Relaxed point defects in Ba2Y2O5 (C2/m)

Each is one defect in a periodic cell, named by the atoms that it adds and removes. Nearby atoms may have rearranged, and its site needn't be the most stable one. Unless it was free, the lattice is the bulk crystal's, which may come from another functional.

Ge in place of one O atom (Ba16GeO39Y16, charge -1, atomic moments summing to 0.7 μB), relaxed in r2SCAN:
72
Lattice="3.9297 -8.5982 -5.8923 -3.9297 -8.5982 5.8923 -12.3456 0 0.0025" pbc="T T T"
Ba -3.936 -8.585 -5.641
O 1.339 -8.611 -4.293
O -8.457 -10.843 -3.704
O -1.851 -8.593 -3.591
O -8.308 -6.431 -3.642
Y -2.423 -10.798 -3.458
Y -8.886 -8.654 -3.539
Y -2.403 -6.369 -3.485
Ge -6.109 -8.572 -3.177
Y 0.234 -12.96 -2.367
Y -5.688 -11.072 -2.368
Y 0.162 -8.602 -2.42
Y -5.608 -6.075 -2.385
Y 0.25 -4.247 -2.383
O -6.648 -13.012 -2.32
O -0.399 -10.784 -2.272
O -0.38 -6.418 -2.291
O -6.664 -4.167 -2.28
O -9.908 -13.003 -1.575
O -3.601 -10.899 -1.581
O -9.918 -8.613 -1.6
O -3.564 -6.258 -1.592
O -9.893 -4.227 -1.572
Ba -10.656 -10.744 -0.166
Ba -4.407 -8.59 -0.168
Ba -10.65 -6.464 -0.166
Ba -4.423 -12.994 -0.051
O -0.047 -8.608 -0.074
Ba -10.662 -15.11 0.047
O -6.123 -15.062 0.015
O -0.036 -12.907 -0.006
Ba -7.846 -12.797 0.042
O -6.069 -10.76 -0.036
Ba -7.777 -8.582 -0.004
O -6.06 -6.41 -0.025
O -0.047 -4.325 -0.031
Ba -4.451 -4.199 -0.016
Ba -10.695 -2.095 0.046
O -6.133 -2.122 0.043
Ba -1.705 -15.04 0.118
Ba -1.666 -10.749 0.148
Ba -1.659 -6.466 0.126
Ba -7.854 -4.346 0.083
Ba -1.724 -2.199 0.086
O -8.633 -10.631 1.548
O -8.467 -14.575 1.639
O -2.478 -12.847 1.65
O -8.627 -6.529 1.559
O -8.518 -2.463 1.645
O -2.449 -8.599 1.651
O -2.507 -4.399 1.653
O -5.686 -12.846 2.234
O -11.926 -10.707 2.197
O -5.732 -8.601 2.179
O -11.915 -6.516 2.198
O -5.729 -4.337 2.27
Y -6.394 -10.724 2.396
Y -6.394 -6.473 2.41
Y -12.679 -4.365 2.439
Y -12.639 -12.878 2.453
Y -12.617 -8.607 2.489
Y -9.86 -10.687 3.406
Y -9.859 -6.511 3.41
Y -3.707 -8.601 3.485
O -4.382 -10.726 3.639
O -10.567 -8.6 3.685
O -4.392 -6.476 3.653
O -7.672 -10.746 4.202
O -7.655 -6.476 4.22
O -13.823 -8.61 4.346
Ba -8.425 -8.605 5.75
O -4.108 -8.612 5.804

Ge in place of one O atom (Ba16GeO39Y16, charge +1, atomic moments summing to 0.5 μB), loosely relaxed in r2SCAN:
72
Lattice="3.9297 -8.5982 -5.8923 -3.9297 -8.5982 5.8923 -12.3456 0 0.0025" pbc="T T T"
Ba -3.953 -8.595 -5.704
O -4.69 -10.825 -4.295
O -4.693 -6.361 -4.295
Y -7.653 -8.598 -3.952
O 1.14 -8.586 -3.986
O -7.699 -10.806 -3.805
O -7.703 -6.392 -3.804
O -2.082 -8.599 -3.571
Y -2.553 -10.823 -3.456
Y -2.556 -6.373 -3.457
Ge -9.947 -8.612 -2.547
Y 0.165 -12.85 -2.433
Y -5.829 -10.861 -2.413
Y -5.829 -6.336 -2.411
Y 0.163 -4.347 -2.432
O -6.23 -8.598 -2.301
O -6.586 -12.942 -2.213
O -0.629 -10.787 -2.153
Y -0.304 -8.598 -2.223
O -0.631 -6.409 -2.151
O -6.586 -4.252 -2.215
O -9.847 -12.746 -1.616
O -3.707 -10.869 -1.588
O -3.708 -6.334 -1.584
O -9.845 -4.454 -1.615
Ba -10.506 -14.89 -0.343
Ba -10.507 -2.308 -0.339
Ba -4.454 -8.598 -0.172
Ba -4.471 -12.994 -0.104
Ba -10.759 -6.425 -0.053
Ba -4.47 -4.204 -0.105
O -6.167 -15.061 0.014
O -0.014 -12.894 0.005
Ba -10.758 -10.772 -0.048
O -6.186 -10.711 0.001
Ba -7.85 -8.594 0.039
O -6.187 -6.484 -0.002
O -0.014 -4.298 0.004
O -6.169 -2.137 0.006
Ba -7.832 -12.794 0.149
O -0.088 -8.598 0.057
Ba -1.623 -15.108 0.223
Ba -7.832 -4.402 0.151
Ba -1.622 -2.085 0.216
Ba -1.801 -10.827 0.266
Ba -1.802 -6.363 0.269
O -8.667 -10.658 1.631
O -2.475 -8.594 1.643
O -8.669 -6.528 1.629
O -2.481 -12.993 1.664
O -2.481 -4.189 1.662
O -5.764 -12.858 2.241
O -5.743 -8.598 2.223
O -5.762 -4.339 2.238
O -11.994 -10.772 2.332
O -11.992 -6.421 2.328
Y -12.531 -12.956 2.457
Y -6.411 -10.71 2.466
Y -12.617 -8.594 2.475
Y -6.412 -6.485 2.466
Y -12.53 -4.238 2.456
Y -3.713 -8.598 3.444
Y -9.875 -10.706 3.492
Y -9.873 -6.488 3.492
O -4.34 -10.766 3.641
O -4.343 -6.428 3.641
O -10.573 -8.596 3.677
O -7.604 -10.692 4.319
O -13.828 -8.602 4.302
O -7.605 -6.513 4.318
Ba -8.44 -8.6 5.845
O -3.935 -8.596 5.778

Ge in place of one O atom (Ba16GeO39Y16, charge +3, atomic moments summing to 0.6 μB), loosely relaxed in r2SCAN:
72
Lattice="3.9297 -8.5982 -5.8923 -3.9297 -8.5982 5.8923 -12.3456 0 0.0025" pbc="T T T"
Ba -3.934 -8.631 -5.702
O -4.747 -10.797 -4.291
O -4.761 -6.445 -4.278
O 1.608 -8.726 -4.029
O -7.955 -10.827 -3.706
Y -8.514 -8.768 -3.743
O -8.16 -6.412 -3.685
O -1.861 -8.614 -3.631
Y -2.51 -10.788 -3.467
Y -2.512 -6.437 -3.489
Y 0.052 -8.582 -2.472
Y 0.169 -4.358 -2.489
Y 0.204 -12.89 -2.449
Y -5.927 -10.766 -2.428
Y -5.862 -6.44 -2.391
O -0.463 -10.757 -2.267
O -6.672 -8.582 -2.328
O -0.522 -6.451 -2.29
O -6.633 -4.311 -2.325
O -6.611 -12.899 -2.214
Ge -8.987 -6.543 -2.015
O -9.765 -4.847 -1.781
O -9.904 -12.83 -1.582
O -3.726 -10.745 -1.631
O -3.735 -6.448 -1.63
Ba -10.587 -15.036 -0.224
O -12.173 -8.585 -0.17
Ba -10.606 -2.275 -0.199
Ba -4.472 -12.865 -0.134
Ba -10.645 -10.74 -0.141
Ba -4.49 -8.612 -0.118
Ba -4.502 -4.294 -0.11
O 0.028 -4.323 -0.074
O -6.158 -15.059 0.044
O -12.292 -12.85 0.03
O -6.18 -10.718 0.009
O -6.161 -2.174 0.014
O -12.283 -0.058 0.006
Ba -1.724 -10.669 0.08
O -6.108 -6.469 0.084
Ba -1.776 -6.441 0.125
Ba -1.703 -2.254 0.086
Ba -1.707 -15.029 0.164
Ba -7.855 -12.871 0.173
Ba -7.841 -8.571 0.236
Ba -7.829 -4.369 0.187
Ba -10.855 -6.407 0.261
O -2.432 -12.784 1.624
O -8.666 -10.715 1.613
O -2.416 -8.58 1.62
O -2.464 -4.318 1.627
O -8.644 -6.461 1.709
Y -12.524 -12.72 2.247
O -11.899 -10.671 2.214
O -5.744 -12.894 2.252
O -5.747 -8.61 2.268
O -5.763 -4.323 2.279
Y -6.405 -10.749 2.439
O -12.066 -6.454 2.457
Y -6.395 -6.463 2.503
Y -12.624 -4.307 2.526
Y -12.614 -8.596 2.553
Y -3.699 -8.626 3.441
Y -9.845 -10.74 3.478
O -4.335 -10.774 3.633
Y -9.85 -6.455 3.593
O -10.52 -8.601 3.702
O -4.342 -6.461 3.711
O -7.632 -10.753 4.274
O -13.829 -8.692 4.321
O -7.619 -6.483 4.357
Ba -8.374 -8.645 5.789

Co in place of one Y atom (Ba16CoO40Y15, atomic moments summing to 3.8 μB), loosely relaxed in r2SCAN:
72
Lattice="3.9297 -8.5982 -5.8923 -3.9297 -8.5982 5.8923 -12.3456 0 0.0025" pbc="T T T"
Ba -3.939 -8.601 -5.771
O 1.193 -8.578 -4.372
O -4.73 -10.724 -4.255
O -4.729 -6.468 -4.255
O -8.015 -10.535 -3.57
O -1.862 -8.602 -3.617
O -8.023 -6.693 -3.579
Y -2.508 -10.756 -3.45
Y -2.505 -6.445 -3.451
Co -8.381 -8.562 -3.036
Y 0.156 -8.599 -2.509
Y 0.245 -12.91 -2.444
Y -5.945 -10.744 -2.408
Y -5.925 -6.453 -2.398
Y 0.242 -4.288 -2.439
O -6.62 -12.864 -2.296
O -6.628 -4.341 -2.305
O -0.435 -10.758 -2.244
O -0.439 -6.44 -2.24
O -6.594 -8.594 -2.145
O -9.657 -8.632 -1.788
O -9.873 -12.913 -1.631
O -3.703 -10.765 -1.604
O -3.705 -6.442 -1.605
O -9.872 -4.303 -1.632
Ba -10.649 -10.774 -0.161
Ba -10.652 -6.431 -0.158
Ba -10.665 -15.104 -0.137
Ba -4.455 -12.938 -0.129
Ba -4.476 -8.605 -0.131
Ba -4.449 -4.256 -0.127
Ba -10.674 -2.097 -0.125
O -6.22 -15.033 -0.04
O -6.178 -10.762 0.007
O -12.208 -8.601 -0.047
O -6.174 -6.433 0.008
O -6.223 -2.17 -0.044
O -12.286 -12.937 0.068
Ba -7.87 -12.904 0.13
Ba -1.679 -10.774 0.14
Ba -1.681 -6.416 0.144
O -12.284 -4.269 0.065
Ba -7.873 -4.293 0.13
Ba -1.655 -15.193 0.232
Ba -7.862 -8.601 0.248
Ba -1.648 -1.982 0.264
O -2.412 -8.595 1.547
O -2.465 -12.913 1.62
O -8.666 -10.769 1.615
O -8.667 -6.426 1.612
O -2.464 -4.269 1.619
O -11.947 -10.785 2.244
O -5.777 -8.601 2.242
O -11.943 -6.417 2.242
O -5.758 -4.279 2.249
O -5.759 -12.92 2.25
Y -12.578 -12.942 2.422
Y -12.557 -8.599 2.412
Y -12.571 -4.245 2.424
Y -6.391 -10.776 2.469
Y -6.392 -6.423 2.46
Y -9.894 -10.774 3.436
Y -3.705 -8.6 3.4
Y -9.894 -6.426 3.435
O -4.347 -10.767 3.584
O -10.525 -8.601 3.574
O -4.345 -6.43 3.573
O -13.761 -8.604 4.243
O -7.636 -10.767 4.276
O -7.636 -6.438 4.271
O -3.971 -8.592 5.608
Ba -8.483 -8.6 5.663

Co in place of one Y atom (Ba16CoO40Y15, charge +2, atomic moments summing to 3.8 μB), loosely relaxed in r2SCAN:
72
Lattice="3.9297 -8.5982 -5.8923 -3.9297 -8.5982 5.8923 -12.3456 0 0.0025" pbc="T T T"
Ba -4.004 -8.599 -5.723
O -8.257 -8.599 -5.183
O 1.084 -8.597 -4.413
O -4.702 -10.794 -4.285
O -4.703 -6.397 -4.285
O -1.931 -8.6 -3.592
Y -2.492 -10.805 -3.478
O -8.05 -10.52 -3.453
O -8.049 -6.68 -3.451
Y -2.493 -6.393 -3.479
Co -8.239 -8.6 -3.366
Y 0.081 -8.599 -2.546
Y 0.216 -12.961 -2.431
Y -5.891 -10.784 -2.422
O -6.496 -8.599 -2.371
Y -5.89 -6.415 -2.422
Y 0.216 -4.237 -2.431
O -6.632 -12.887 -2.344
O -0.423 -10.797 -2.281
O -0.424 -6.401 -2.28
O -6.631 -4.311 -2.341
O -9.452 -8.6 -2.075
O -9.894 -12.942 -1.62
O -3.694 -10.812 -1.634
O -3.693 -6.392 -1.634
O -9.895 -4.263 -1.62
Ba -10.639 -10.767 -0.185
Ba -4.448 -8.6 -0.246
Ba -10.641 -6.433 -0.186
Ba -10.666 -15.042 -0.101
Ba -4.458 -12.931 -0.132
O -6.182 -10.73 -0.086
O -12.163 -8.601 -0.111
O -6.181 -6.469 -0.085
Ba -4.459 -4.27 -0.131
Ba -10.666 -2.158 -0.099
O -6.234 -15 -0.032
O -6.234 -2.198 -0.032
O -12.286 -12.93 0.104
Ba -7.862 -12.849 0.117
Ba -1.663 -10.786 0.092
Ba -7.837 -8.598 0.068
Ba -1.663 -6.41 0.094
O -12.287 -4.268 0.104
Ba -7.863 -4.347 0.119
Ba -1.72 -15.161 0.368
Ba -1.72 -2.034 0.365
O -2.429 -8.597 1.486
O -2.483 -12.876 1.631
O -8.639 -10.693 1.618
O -8.641 -6.499 1.614
O -2.483 -4.312 1.631
O -11.957 -10.753 2.228
O -5.717 -8.6 2.154
O -11.957 -6.447 2.226
O -5.739 -12.834 2.26
O -5.74 -4.366 2.261
Y -12.592 -12.873 2.447
Y -12.574 -8.599 2.434
Y -12.592 -4.325 2.446
Y -6.427 -10.715 2.489
Y -6.428 -6.484 2.491
Y -3.655 -8.599 3.248
Y -9.901 -10.751 3.429
Y -9.899 -6.447 3.426
O -10.61 -8.598 3.619
O -4.352 -10.653 3.763
O -4.353 -6.544 3.763
O -13.923 -8.603 4.238
O -7.644 -10.744 4.295
O -7.643 -6.463 4.297
Ba -8.556 -8.6 5.655

Co in place of one Y atom (Ba16CoO40Y15, charge -2, atomic moments summing to 2 μB), loosely relaxed in r2SCAN:
72
Lattice="3.9297 -8.5982 -5.8923 -3.9297 -8.5982 5.8923 -12.3456 0 0.0025" pbc="T T T"
Ba -3.953 -8.618 -5.74
O 1.129 -8.53 -4.397
O -4.69 -10.803 -4.298
O -4.711 -6.443 -4.288
O -7.866 -10.93 -3.666
O -7.95 -6.432 -3.67
O -1.917 -8.624 -3.601
Y -2.491 -10.787 -3.457
Y -2.476 -6.453 -3.466
Co -8.991 -7.595 -2.765
Y -5.961 -10.769 -2.488
Y 0.171 -8.582 -2.486
Y 0.232 -12.918 -2.432
Y -5.887 -6.486 -2.419
Y 0.21 -4.295 -2.409
O -0.412 -10.761 -2.271
O -6.591 -4.305 -2.277
O -6.558 -12.976 -2.204
O -0.477 -6.446 -2.245
O -6.143 -8.624 -2.135
O -9.871 -12.94 -1.604
O -3.661 -10.851 -1.611
O -9.967 -8.629 -1.64
O -3.686 -6.404 -1.622
O -9.875 -4.209 -1.599
Ba -10.646 -10.743 -0.173
Ba -4.438 -8.651 -0.166
Ba -10.687 -15.107 -0.13
Ba -4.475 -12.936 -0.135
Ba -10.657 -6.445 -0.134
Ba -4.413 -4.252 -0.137
Ba -10.692 -2.12 -0.124
O -6.186 -15.074 0.012
O 0.004 -12.908 -0.007
O -6.166 -10.793 0.026
Ba -7.797 -8.619 0.005
O 0.004 -8.605 -0.008
O -6.125 -6.434 0.023
O -0.01 -4.35 -0.03
O -6.195 -2.189 -0.028
Ba -7.863 -12.911 0.129
Ba -1.671 -10.781 0.122
Ba -1.702 -6.442 0.137
Ba -7.842 -4.342 0.095
Ba -1.676 -15.168 0.173
Ba -1.575 -1.906 0.429
O -2.467 -12.905 1.636
O -8.654 -10.729 1.594
O -2.398 -8.621 1.599
O -8.644 -6.499 1.592
O -2.45 -4.281 1.646
O -11.92 -10.773 2.223
O -5.765 -8.614 2.213
O -11.897 -6.486 2.244
O -5.742 -4.307 2.236
O -5.763 -12.913 2.254
Y -12.602 -12.898 2.444
Y -12.571 -8.622 2.429
Y -6.388 -6.462 2.404
Y -12.557 -4.345 2.444
Y -6.391 -10.763 2.461
Y -9.876 -10.779 3.426
Y -3.726 -8.616 3.392
Y -9.856 -6.479 3.442
O -4.343 -6.441 3.545
O -4.354 -10.771 3.594
O -10.538 -8.629 3.623
O -7.624 -6.468 4.247
O -7.63 -10.762 4.273
O -13.762 -8.601 4.276
O -4.008 -8.56 5.569
Ba -8.498 -8.631 5.681

Co in place of one Y atom (Ba16CoO40Y15, charge -4, atomic moments summing to 1.8 μB), relaxed in r2SCAN:
72
Lattice="3.9297 -8.5982 -5.8923 -3.9297 -8.5982 5.8923 -12.3456 0 0.0025" pbc="T T T"
Ba -3.966 -8.626 -5.728
O 1.122 -8.607 -4.401
O -4.692 -10.808 -4.289
O -4.723 -6.445 -4.284
O -7.942 -6.405 -3.778
O -7.859 -10.945 -3.672
O -1.94 -8.619 -3.624
Y -2.494 -10.787 -3.465
Y -2.508 -6.454 -3.455
Co -8.941 -7.474 -2.646
Y -5.962 -10.776 -2.476
Y 0.191 -8.581 -2.486
Y 0.225 -12.91 -2.425
Y -5.973 -6.496 -2.436
Y 0.211 -4.29 -2.416
O -0.42 -10.75 -2.27
O -0.484 -6.445 -2.258
O -6.551 -12.982 -2.195
O -6.584 -4.296 -2.248
O -6.119 -8.639 -2.131
O -9.868 -12.921 -1.615
O -3.665 -10.856 -1.618
O -9.993 -8.594 -1.628
O -3.688 -6.398 -1.613
O -9.903 -4.129 -1.616
Ba -10.674 -15.089 -0.157
Ba -10.633 -10.718 -0.193
Ba -4.429 -8.627 -0.176
Ba -10.628 -6.431 -0.177
Ba -4.462 -12.947 -0.144
Ba -4.429 -4.277 -0.141
Ba -10.683 -2.102 -0.119
O -6.201 -15.077 -0.002
O -0.002 -12.889 -0.041
O -6.153 -10.808 0.027
Ba -7.802 -8.594 0.007
O -0.006 -8.604 0.003
O -0.024 -4.333 -0.042
O -6.19 -2.187 -0.019
Ba -7.864 -12.916 0.134
Ba -1.666 -10.79 0.13
Ba -1.675 -6.453 0.143
O -6.072 -6.436 0.073
Ba -7.855 -4.37 0.107
Ba -1.646 -15.22 0.267
Ba -1.6 -1.96 0.362
O -2.474 -12.91 1.63
O -8.659 -10.761 1.603
O -2.395 -8.634 1.604
O -8.62 -6.497 1.624
O -2.452 -4.29 1.645
O -5.781 -12.915 2.24
O -11.914 -10.778 2.21
O -5.756 -8.618 2.22
O -11.904 -6.485 2.246
O -5.746 -4.308 2.249
Y -6.404 -10.757 2.431
Y -12.559 -8.625 2.416
Y -6.371 -6.467 2.429
Y -12.556 -4.342 2.437
Y -12.607 -12.911 2.457
Y -9.882 -10.784 3.429
Y -3.722 -8.62 3.392
Y -9.861 -6.482 3.437
O -4.366 -10.775 3.587
O -10.538 -8.633 3.632
O -4.32 -6.444 3.56
O -7.629 -10.758 4.264
O -13.761 -8.597 4.258
O -7.62 -6.473 4.269
O -3.997 -8.593 5.562
Ba -8.503 -8.623 5.676

Co in place of one Y atom (Ba16CoO40Y15, charge -3, atomic moments summing to 1.3 μB), loosely relaxed in r2SCAN:
72
Lattice="3.9297 -8.5982 -5.8923 -3.9297 -8.5982 5.8923 -12.3456 0 0.0025" pbc="T T T"
Ba -3.964 -8.622 -5.732
O 1.115 -8.586 -4.413
O -4.693 -10.807 -4.296
O -4.727 -6.443 -4.29
O -7.946 -6.4 -3.764
O -7.853 -10.951 -3.671
O -1.938 -8.623 -3.608
Y -2.495 -10.791 -3.466
Y -2.506 -6.455 -3.456
Co -8.944 -7.48 -2.647
Y -5.956 -10.779 -2.48
Y 0.191 -8.58 -2.49
Y 0.229 -12.912 -2.428
Y -5.965 -6.495 -2.431
Y 0.206 -4.289 -2.418
O -0.418 -10.753 -2.28
O -0.487 -6.447 -2.264
O -6.59 -4.295 -2.258
O -6.554 -12.988 -2.199
O -6.106 -8.64 -2.136
O -9.865 -12.928 -1.609
O -3.659 -10.87 -1.613
O -9.991 -8.605 -1.626
O -3.686 -6.402 -1.611
O -9.901 -4.134 -1.616
Ba -10.636 -10.722 -0.185
Ba -4.435 -8.635 -0.169
Ba -10.628 -6.435 -0.175
Ba -10.681 -15.094 -0.144
Ba -4.467 -12.953 -0.13
Ba -4.419 -4.273 -0.137
Ba -10.681 -2.115 -0.119
O -6.202 -15.078 0.008
O -0.003 -12.883 -0.033
O -6.155 -10.809 0.026
Ba -7.803 -8.587 -0.01
O -0.012 -8.606 -0.008
O -0.023 -4.34 -0.044
O -6.192 -2.192 -0.019
Ba -7.864 -12.913 0.127
Ba -1.668 -10.783 0.114
O -6.069 -6.433 0.069
Ba -1.676 -6.448 0.13
Ba -7.854 -4.373 0.093
Ba -1.65 -15.212 0.261
Ba -1.581 -1.938 0.389
O -2.477 -12.894 1.626
O -8.665 -10.755 1.596
O -2.397 -8.627 1.603
O -8.622 -6.495 1.62
O -2.449 -4.29 1.644
O -5.783 -12.913 2.25
O -11.911 -10.77 2.215
O -5.754 -8.616 2.223
O -11.897 -6.489 2.248
O -5.74 -4.309 2.249
Y -6.406 -10.755 2.44
Y -12.565 -8.623 2.419
Y -6.372 -6.466 2.429
Y -12.554 -4.35 2.438
Y -12.607 -12.903 2.452
Y -9.882 -10.784 3.428
Y -3.726 -8.618 3.394
Y -9.857 -6.485 3.436
O -4.368 -10.772 3.585
O -10.54 -8.634 3.627
O -4.326 -6.442 3.56
O -7.633 -10.76 4.267
O -13.755 -8.6 4.27
O -7.621 -6.477 4.271
O -4.002 -8.585 5.565
Ba -8.511 -8.633 5.679

Co in place of one Y atom (Ba16CoO40Y15, charge -1, atomic moments summing to 2.9 μB), loosely relaxed in r2SCAN:
72
Lattice="3.9297 -8.5982 -5.8923 -3.9297 -8.5982 5.8923 -12.3456 0 0.0025" pbc="T T T"
Ba -3.954 -8.601 -5.77
O 1.153 -8.594 -4.417
O -4.72 -10.736 -4.267
O -4.72 -6.457 -4.268
O -8.015 -10.609 -3.554
O -1.881 -8.6 -3.622
O -8.019 -6.6 -3.55
Y -2.495 -10.752 -3.449
Y -2.494 -6.447 -3.449
Co -8.371 -8.584 -2.985
Y 0.232 -8.598 -2.498
Y 0.241 -12.909 -2.431
Y -5.946 -10.745 -2.425
Y -5.937 -6.454 -2.42
Y 0.238 -4.289 -2.431
O -6.612 -12.886 -2.287
O -6.615 -4.315 -2.289
O -0.426 -10.75 -2.245
O -0.428 -6.447 -2.244
O -6.449 -8.597 -2.145
O -9.811 -8.599 -1.72
O -9.874 -12.933 -1.62
O -3.689 -10.774 -1.605
O -3.689 -6.433 -1.605
O -9.875 -4.277 -1.62
Ba -10.637 -10.74 -0.179
Ba -10.639 -6.461 -0.176
Ba -10.69 -15.111 -0.11
Ba -4.446 -12.94 -0.133
Ba -4.473 -8.603 -0.145
Ba -4.442 -4.257 -0.133
Ba -10.691 -2.091 -0.113
O -6.22 -15.033 -0.041
O -6.176 -10.776 -0.002
O -12.273 -8.6 -0.002
O -6.175 -6.42 0
O -6.22 -2.168 -0.043
O -12.295 -12.928 0.053
Ba -7.873 -12.906 0.129
Ba -1.67 -10.777 0.148
Ba -1.67 -6.419 0.147
O -12.296 -4.274 0.052
Ba -7.873 -4.289 0.128
Ba -7.859 -8.599 0.156
Ba -1.643 -15.212 0.273
Ba -1.639 -1.979 0.28
O -2.469 -12.917 1.628
O -8.659 -10.751 1.608
O -2.421 -8.594 1.556
O -8.657 -6.44 1.607
O -2.468 -4.273 1.628
O -5.757 -12.917 2.246
O -11.931 -10.776 2.24
O -5.781 -8.599 2.227
O -11.931 -6.426 2.241
O -5.755 -4.281 2.246
Y -12.576 -12.945 2.429
Y -12.561 -8.6 2.411
Y -12.574 -4.253 2.429
Y -6.398 -10.768 2.456
Y -6.398 -6.429 2.454
Y -9.892 -10.769 3.428
Y -3.719 -8.599 3.389
Y -9.891 -6.432 3.427
O -4.35 -10.768 3.572
O -10.534 -8.599 3.581
O -4.35 -6.428 3.572
O -7.63 -10.763 4.273
O -13.769 -8.602 4.25
O -7.63 -6.443 4.273
O -3.989 -8.597 5.575
Ba -8.507 -8.602 5.657

Co in place of one Y atom (Ba16CoO40Y15, charge +1, atomic moments summing to 2.9 μB), loosely relaxed in r2SCAN:
72
Lattice="3.9297 -8.5982 -5.8923 -3.9297 -8.5982 5.8923 -12.3456 0 0.0025" pbc="T T T"
Ba -4.003 -8.599 -5.72
O -8.256 -8.6 -5.207
O 1.08 -8.597 -4.428
O -4.714 -10.789 -4.274
O -4.715 -6.402 -4.275
O -1.92 -8.6 -3.588
Y -2.495 -10.799 -3.478
O -8.06 -10.572 -3.47
O -8.06 -6.628 -3.469
Y -2.495 -6.399 -3.477
Co -8.277 -8.6 -3.36
Y 0.108 -8.599 -2.548
Y 0.22 -12.961 -2.426
Y -5.916 -10.771 -2.416
Y -5.915 -6.427 -2.416
Y 0.22 -4.237 -2.426
O -6.629 -12.893 -2.332
O -0.412 -10.79 -2.281
O -6.501 -8.599 -2.348
O -0.412 -6.407 -2.281
O -6.63 -4.304 -2.33
O -9.488 -8.6 -2.049
O -9.891 -12.945 -1.62
O -3.68 -10.809 -1.628
O -3.68 -6.397 -1.627
O -9.891 -4.261 -1.62
Ba -4.454 -8.601 -0.252
Ba -10.627 -10.759 -0.195
Ba -10.629 -6.441 -0.195
Ba -10.676 -15.055 -0.075
Ba -4.461 -12.932 -0.138
O -6.186 -10.737 -0.07
O -12.172 -8.6 -0.097
O -6.185 -6.461 -0.069
Ba -4.461 -4.267 -0.138
Ba -10.675 -2.144 -0.075
O -6.234 -15.006 -0.03
O -6.234 -2.192 -0.029
O -12.288 -12.921 0.084
Ba -7.86 -12.864 0.119
Ba -1.658 -10.787 0.094
Ba -7.836 -8.598 0.054
Ba -1.658 -6.409 0.093
O -12.288 -4.277 0.084
Ba -7.861 -4.332 0.12
Ba -1.706 -15.172 0.37
Ba -1.708 -2.025 0.369
O -2.43 -8.595 1.49
O -2.482 -12.879 1.63
O -8.651 -10.698 1.611
O -8.651 -6.492 1.61
O -2.482 -4.313 1.631
O -11.949 -10.753 2.22
O -5.71 -8.6 2.16
O -11.95 -6.447 2.22
O -5.738 -12.839 2.266
O -5.738 -4.36 2.266
Y -12.589 -12.89 2.447
Y -12.567 -8.6 2.425
Y -12.589 -4.308 2.446
Y -6.427 -10.715 2.476
Y -6.427 -6.483 2.477
Y -3.65 -8.599 3.254
Y -9.899 -10.753 3.43
Y -9.899 -6.446 3.43
O -10.613 -8.599 3.618
O -4.347 -10.655 3.756
O -4.345 -6.542 3.754
O -13.912 -8.602 4.236
O -7.635 -10.745 4.286
O -7.634 -6.461 4.288
Ba -8.562 -8.601 5.645
